Relaxed crystal structures

CeIrGe (Pnma), relaxed in r2SCAN:
{"group": "Pnma", "cell": {"a": 7.409, "b": 4.424, "c": 7.171}, "sites": [["Ce", "4c", -0.0144, 0.25, 0.174], ["Ir", "4c", 0.1408, 0.25, 0.5697], ["Ge", "4c", 0.303, 0.25, 0.8876]]}

CeIrGe (I41md), relaxed in r2SCAN:
{"group": "I4_1md", "cell": {"a": 4.227, "c": 14.544}, "sites": [["Ce", "4a", 0, 0, 0], ["Ir", "4a", 0, 0, 0.5865], ["Ge", "4a", 0, 0, 0.4194]]}

YIrPb (P-62m), relaxed in r2SCAN:
{"group": "P-62m", "cell": {"a": 7.686, "c": 3.865}, "sites": [["Y", "3f", 0.5964, 0, 0], ["Pb", "3g", 0.2651, 0, 0.5], ["Ir", "1a", 0, 0, 0], ["Ir", "2d", "1/3", "2/3", 0.5]]}

LaIrPb (P-62m), relaxed in r2SCAN:
{"group": "P-62m", "cell": {"a": 7.689, "c": 4.235}, "sites": [["La", "3f", 0.5876, 0, 0], ["Pb", "3g", 0.2514, 0, 0.5], ["Ir", "1a", 0, 0, 0], ["Ir", "2d", "1/3", "2/3", 0.5]]}

LaIrGe (P213), relaxed in r2SCAN:
{"group": "P2_13", "cell": {"a": 6.508}, "sites": [["La", "4a", 0.1347, 0.1347, 0.1347], ["Ir", "4a", 0.4361, 0.4361, 0.4361], ["Ge", "4a", 0.8394, 0.8394, 0.8394]]}

CeIrSn (P-62m), relaxed in r2SCAN:
{"group": "P-62m", "cell": {"a": 7.461, "c": 4.085}, "sites": [["Ce", "3f", 0.5859, 0, 0], ["Sn", "3g", 0.2514, 0, 0.5], ["Ir", "1a", 0, 0, 0], ["Ir", "2d", "1/3", "2/3", 0.5]]}

LaIrGe (Pnma), no spin, relaxed in r2SCAN:
{"group": "Pnma", "cell": {"a": 7.572, "b": 4.569, "c": 7.092}, "sites": [["La", "4c", -0.0216, 0.25, 0.1704], ["Ir", "4c", 0.1406, 0.25, 0.5766], ["Ge", "4c", 0.3106, 0.25, 0.89]]}

LuRhPb (P-62m), no spin, relaxed in r2SCAN:
{"group": "P-62m", "cell": {"a": 7.701, "c": 3.662}, "sites": [["Lu", "3f", 0.6009, 0, 0], ["Pb", "3g", 0.2711, 0, 0.5], ["Rh", "1a", 0, 0, 0], ["Rh", "2d", "1/3", "2/3", 0.5]]}

CeIrPb (P-62m), relaxed in r2SCAN:
{"group": "P-62m", "cell": {"a": 7.641, "c": 4.076}, "sites": [["Ce", "3f", 0.5891, 0, 0], ["Pb", "3g", 0.2565, 0, 0.5], ["Ir", "1a", 0, 0, 0], ["Ir", "2d", "1/3", "2/3", 0.5]]}
